Relaxed point defects in LaTiSbO6 (P312)

Each is one defect in a periodic cell, named by the atoms that it adds and removes. Nearby atoms may have rearranged, and its site needn't be the most stable one. Unless it was free, the lattice is the bulk crystal's, which may come from another functional.

One O vacancy (La8O47Sb8Ti8, charge +2), loosely relaxed in r2SCAN:
71
Lattice="0 0 -10.3722 -5.2256 -9.051 0 -10.4512 0 0" pbc="T T T"
O -8.304 -8.964 -8.944
O -11.476 -7.348 -8.903
O -3.715 -6.212 -8.886
O -11.133 -4.516 -8.882
O -8.809 -2.838 -8.877
O -3.569 -2.779 -8.889
O -11.396 -1.676 -8.869
O -6.234 -1.64 -8.919
O -8.571 -0.022 -8.899
O -8.847 -6.244 -8.829
O -5.849 -4.518 -8.834
Sb -13.134 -7.557 -7.831
Ti -10.572 -6 -7.81
Sb -10.436 -3.019 -7.772
Sb -5.224 -2.909 -7.819
Ti -7.854 -1.497 -7.784
Ti -2.562 -1.51 -7.787
Sb -8.063 -7.568 -7.612
Ti -5.097 -5.812 -7.587
O -6.827 -6.253 -6.903
O -4.354 -7.389 -6.751
O -12.195 -6.179 -6.75
O -4.244 -1.558 -6.763
O -12.462 -9.036 -6.705
O -7.172 -9.018 -6.662
O -9.846 -4.55 -6.668
O -6.835 -2.796 -6.689
O -1.636 -2.788 -6.684
O -9.441 -1.725 -6.659
O -9.641 -7.341 -6.574
O -4.501 -4.405 -6.606
La -12.933 -4.511 -5.103
La -7.891 -4.458 -5.142
La -10.418 -0.053 -5.149
La -5.324 -0.06 -5.125
O -6.18 -7.381 -3.703
O -11.408 -7.349 -3.684
O -14.035 -6.221 -3.684
O -8.774 -6.2 -3.67
O -11.038 -4.558 -3.697
O -5.915 -4.576 -3.672
O -3.587 -2.862 -3.69
O -8.811 -2.826 -3.688
O -6.217 -1.762 -3.691
O -11.437 -1.737 -3.699
O -8.448 -0.028 -3.694
O -3.281 -0.021 -3.686
Sb -7.813 -7.56 -2.596
Sb -13.05 -7.546 -2.588
Ti -10.418 -6.065 -2.573
Ti -5.22 -6.074 -2.595
Sb -5.216 -3.072 -2.582
Sb -10.447 -3.045 -2.586
Ti -7.795 -1.523 -2.596
Ti -2.627 -1.52 -2.61
O -14.7 -7.414 -1.503
O -9.458 -7.373 -1.498
O -12.064 -6.224 -1.488
O -4.56 -4.577 -1.489
O -9.786 -4.549 -1.479
O -6.859 -2.861 -1.49
O -12.073 -2.83 -1.482
O -9.436 -1.738 -1.487
O -4.242 -1.721 -1.5
O -7.153 -0.027 -1.501
O -1.933 -0.037 -1.515
O -6.824 -6.277 -1.441
La -10.4 -0.172 -0.126
La -10.416 -9.045 -0.036
La -7.848 -4.508 -0.016
La -2.629 -4.532 -0.04
